Relaxed structures: P4/nmm ZrSiS(001) on P-3m1 MgI2(0001)

6 cells of ZrSiS(001) on 5 of MgI2(0001), with [010] along [1-100]; the film is strained by +1.6% and −2.3% in the plane and +0.5% along its normal. The learned potential PET-MAD placed the film on the substrate, for up to three pairs of terminations. DFT then relaxed up to 6 Å on each side of the interface, with the rest of the substrate held and the rest of the film rigid, and the same atoms of each slab alone.

The interface (30 I, 15 Mg, 24 S, 24 Si and 24 Zr atoms), relaxed in r2SCAN+rVV10:
117
Lattice="0 7.1972 0 -10.3883 -3.5986 0 0 0 48" pbc="T T F"
I -8.313 -2.403 6.633
I -6.236 1.196 6.633
I -2.08 1.196 6.633
I -4.158 4.794 6.633
I -0.003 4.794 6.633
Mg -8.316 -0.006 8.286
Mg -4.16 -0.006 8.286
Mg -6.238 3.593 8.286
Mg -2.083 3.593 8.286
Mg -0.005 7.192 8.286
I -6.238 -1.204 9.947
I -8.316 2.395 9.947
I -4.16 2.395 9.947
I -0.005 2.395 9.947
I -2.083 5.993 9.947
I -8.311 -2.399 13.467
I -6.233 1.199 13.467
I -2.078 1.199 13.467
I -4.155 4.798 13.467
I 0 4.798 13.467
Mg -8.311 0 15.133
Mg -4.155 0 15.133
Mg 0 0 15.133
Mg -6.233 3.599 15.133
Mg -2.078 3.599 15.133
I -6.233 -1.2 16.798
I -8.311 2.399 16.798
I -4.155 2.399 16.798
I 0 2.399 16.798
I -2.078 5.998 16.798
I -8.311 -2.387 20.312
I -10.385 1.221 20.307
I -6.24 1.217 20.304
I -2.087 1.215 20.31
I -4.15 4.814 20.307
Mg -8.309 0.023 21.972
Mg -4.154 0.016 21.973
Mg -0.002 0.012 21.977
Mg -6.238 3.61 21.973
Mg -2.082 3.62 21.971
I -6.218 -1.191 23.623
I -4.18 2.411 23.637
I -0.011 2.413 23.614
I -8.319 2.41 23.662
I -2.062 6.009 23.653
S -10.179 -2.985 26.992
S -10.179 0.621 26.992
S -6.716 0.62 26.991
S -3.253 0.617 26.992
S -6.716 4.213 26.992
S -3.253 4.216 26.992
Zr -8.447 -1.182 27.962
Zr -4.983 -1.182 27.961
Zr -8.448 2.416 27.959
Zr -4.986 2.417 27.96
Zr -1.523 2.417 27.963
Zr -1.521 6.015 27.96
Si -10.179 -1.182 30.14
Si -6.716 -1.182 30.14
Si -8.447 0.618 30.124
Si -4.984 0.618 30.124
Si -1.522 0.617 30.124
Si -10.179 2.417 30.14
Si -6.716 2.417 30.14
Si -3.253 2.417 30.14
Si -8.447 4.216 30.124
Si -4.984 4.216 30.124
Si -1.521 4.216 30.125
Si -3.253 6.015 30.14
Zr -10.178 -2.981 32.321
Zr -10.178 0.618 32.321
Zr -6.715 0.618 32.321
Zr -3.253 0.618 32.321
Zr -6.715 4.216 32.321
Zr -3.253 4.216 32.321
S -8.447 -1.182 33.212
S -4.984 -1.182 33.212
S -8.447 2.417 33.212
S -4.984 2.417 33.212
S -1.521 2.417 33.212
S -1.521 6.016 33.212
S -10.178 -2.981 35.212
S -10.178 0.617 35.212
S -6.715 0.617 35.212
S -3.253 0.617 35.212
S -6.715 4.216 35.212
S -3.253 4.216 35.212
Zr -8.447 -1.182 36.103
Zr -4.984 -1.182 36.103
Zr -8.447 2.417 36.103
Zr -4.984 2.417 36.103
Zr -1.521 2.417 36.103
Zr -1.521 6.015 36.103
Si -10.181 -1.181 38.275
Si -6.718 -1.181 38.275
Si -8.448 0.617 38.259
Si -4.985 0.617 38.259
Si -1.523 0.617 38.259
Si -10.181 2.417 38.275
Si -6.718 2.417 38.275
Si -3.255 2.417 38.275
Si -8.448 4.216 38.259
Si -4.985 4.216 38.259
Si -1.523 4.216 38.259
Si -3.255 6.016 38.275
Zr -10.179 -2.98 40.431
Zr -10.179 0.619 40.431
Zr -6.716 0.619 40.431
Zr -3.253 0.619 40.431
Zr -6.716 4.217 40.431
Zr -3.253 4.217 40.431
S -8.448 -1.18 41.392
S -4.985 -1.18 41.392
S -8.448 2.418 41.392
S -4.985 2.418 41.392
S -1.523 2.418 41.392
S -1.523 6.017 41.392

The strained slab of P4/nmm ZrSiS(001) alone (24 S, 24 Si and 24 Zr atoms), relaxed in r2SCAN+rVV10:
72
Lattice="0 7.1972 0 -10.3883 -3.5986 0 0 0 28" pbc="T T F"
S -10.177 -2.979 6.815
S -10.177 0.619 6.816
S -6.714 0.618 6.816
S -3.252 0.619 6.816
S -6.715 4.216 6.817
S -3.252 4.217 6.816
Zr -8.446 -1.18 7.78
Zr -4.983 -1.18 7.779
Zr -8.445 2.42 7.779
Zr -4.982 2.419 7.779
Zr -1.52 2.419 7.779
Zr -1.52 6.018 7.779
Si -8.447 0.619 9.939
Si -4.984 0.619 9.939
Si -1.522 0.619 9.939
Si -8.447 4.218 9.939
Si -4.984 4.218 9.939
Si -1.522 4.218 9.939
Si -10.179 -1.182 9.955
Si -6.716 -1.182 9.955
Si -10.179 2.418 9.955
Si -6.716 2.417 9.955
Si -3.253 2.417 9.954
Si -3.254 6.016 9.955
Zr -10.177 -2.98 12.114
Zr -10.177 0.618 12.114
Zr -6.714 0.618 12.114
Zr -3.252 0.618 12.114
Zr -6.714 4.217 12.114
Zr -3.252 4.217 12.114
S -8.446 -1.181 13.005
S -4.983 -1.181 13.005
S -8.446 2.418 13.005
S -4.983 2.418 13.005
S -1.52 2.418 13.005
S -1.52 6.016 13.005
S -10.177 -2.981 15.005
S -10.177 0.618 15.005
S -6.715 0.618 15.005
S -3.252 0.618 15.005
S -6.715 4.217 15.005
S -3.252 4.217 15.005
Zr -8.446 -1.181 15.897
Zr -4.983 -1.181 15.897
Zr -8.446 2.417 15.897
Zr -4.983 2.417 15.897
Zr -1.52 2.417 15.897
Zr -1.52 6.016 15.897
Si -10.18 -1.181 18.069
Si -6.717 -1.181 18.069
Si -8.447 0.618 18.052
Si -4.984 0.618 18.052
Si -1.522 0.618 18.052
Si -10.18 2.418 18.069
Si -6.717 2.418 18.069
Si -3.254 2.418 18.069
Si -8.447 4.217 18.052
Si -4.984 4.217 18.052
Si -1.522 4.217 18.052
Si -3.254 6.017 18.069
Zr -10.178 -2.979 20.224
Zr -10.178 0.619 20.224
Zr -6.715 0.619 20.224
Zr -3.252 0.619 20.224
Zr -6.715 4.218 20.224
Zr -3.252 4.218 20.224
S -8.447 -1.18 21.185
S -4.984 -1.18 21.185
S -8.447 2.419 21.185
S -4.984 2.419 21.185
S -1.522 2.419 21.185
S -1.522 6.017 21.185
